Relaxed crystal structures

Rb2PdBr3F (Amm2), relaxed in r2SCAN+rVV10:
{"group": "Amm2", "cell": {"a": 4.165, "b": 9.134, "c": 10.995}, "sites": [["Rb", "4d", 0, 0.2058, 0], ["Pd", "2b", 0.5, 0, 0.2459], ["Br", "2b", 0.5, 0, 0.4636], ["Br", "4e", 0.5, 0.2311, 0.7449], ["F", "2b", 0.5, 0, 0.0593]]}

Cs2PdI2Br4 (I4/mmm), relaxed in r2SCAN+rVV10:
{"group": "I4/mmm", "cell": {"a": 8.414, "c": 8.887}, "sites": [["Cs", "4d", 0, 0.5, 0.25], ["Pd", "2a", 0, 0, 0], ["Br", "8h", 0.2066, 0.2066, 0], ["I", "4e", 0, 0, 0.3382]]}

Cs4PdBr2 (Cmmm), relaxed in r2SCAN+rVV10:
{"group": "Cmmm", "cell": {"a": 9.999, "b": 14.442, "c": 5.183}, "sites": [["Pd", "2a", 0, 0, 0], ["Br", "4f", 0.25, 0.25, 0.5], ["Cs", "4h", 0.2194, 0, 0.5], ["Cs", "4i", 0, 0.2294, 0]]}

Cs2PdI2Br2 (Cmmm), relaxed in r2SCAN+rVV10:
{"group": "Cmmm", "cell": {"a": 10.265, "b": 11.925, "c": 4.984}, "sites": [["Cs", "4f", 0.25, 0.25, 0.5], ["Pd", "2a", 0, 0, 0], ["I", "4g", 0.2578, 0, 0], ["Br", "4i", 0, 0.2064, 0]]}

Fr2PdBr4 (P4/mmm), relaxed in r2SCAN+rVV10:
{"group": "P4/mmm", "cell": {"a": 7.774, "c": 4.965}, "sites": [["Fr", "2e", 0, 0.5, 0.5], ["Pd", "1a", 0, 0, 0], ["Br", "4j", 0.2238, 0.2238, 0]]}

Fr2PdBr4 (I4/mmm), relaxed in r2SCAN+rVV10:
{"group": "I4/mmm", "cell": {"a": 7.763, "c": 9.973}, "sites": [["Fr", "4d", 0, 0.5, 0.25], ["Pd", "2a", 0, 0, 0], ["Br", "8h", 0.2241, 0.2241, 0]]}

Fr2PdBr4 (I4/mmm), relaxed in r2SCAN:
{"group": "I4/mmm", "cell": {"a": 7.976, "c": 10.009}, "sites": [["Fr", "4d", 0, 0.5, 0.25], ["Pd", "2a", 0, 0, 0], ["Br", "8h", 0.2184, 0.2184, 0]]}

Fr2PdBr4 (P42/mnm), relaxed in r2SCAN+rVV10:
{"group": "P4_2/mnm", "cell": {"a": 7.389, "c": 10.758}, "sites": [["Fr", "4d", 0, 0.5, 0.25], ["Pd", "2a", 0, 0, 0], ["Br", "4f", 0.2352, 0.2352, 0], ["Br", "4e", 0, 0, 0.2283]]}

Fr2PdBr4 (Cmce), relaxed in r2SCAN+rVV10:
{"group": "Cmce", "cell": {"a": 17.159, "b": 7.779, "c": 7.779}, "sites": [["Fr", "8d", 0.3594, 0, 0], ["Pd", "4a", 0, 0, 0], ["Br", "8d", 0.1463, 0, 0], ["Br", "8f", 0, 0.2255, 0.2255]]}

FrCsPdBr4 (Pmmm), relaxed in r2SCAN+rVV10:
{"group": "Pmmm", "cell": {"a": 7.835, "b": 7.653, "c": 4.881}, "sites": [["Cs", "1g", 0, 0.5, 0.5], ["Fr", "1d", 0.5, 0, 0.5], ["Pd", "1a", 0, 0, 0], ["Br", "4y", 0.2216, 0.2278, 0]]}

FrCsPdBr4 (Aea2), relaxed in r2SCAN+rVV10:
{"group": "Aea2", "cell": {"a": 7.738, "b": 7.738, "c": 17.037}, "sites": [["Fr", "4a", 0, 0, 0.358], ["Cs", "4a", 0, 0, 0.6377], ["Pd", "4a", 0, 0, -0.0012], ["Br", "4a", 0, 0, 0.146], ["Br", "4a", 0, 0, 0.8508], ["Br", "8b", 0.2268, 0.2268, -0.0002]]}

FrCsPdBr4 (C2/m), relaxed in r2SCAN+rVV10:
{"group": "C2/m", "cell": {"a": 7.739, "b": 17.032, "c": 7.739, "beta": 90}, "sites": [["Fr", "4g", 0, 0.3597, 0], ["Cs", "4h", 0, 0.1395, 0.5], ["Pd", "2a", 0, 0, 0], ["Pd", "2d", 0, 0.5, 0.5], ["Br", "4g", 0, 0.1473, 0], ["Br", "4h", 0, 0.3521, 0.5], ["Br", "4i", 0.2243, 0, 0.2294], ["Br", "4i", 0.2707, 0, 0.7242]]}
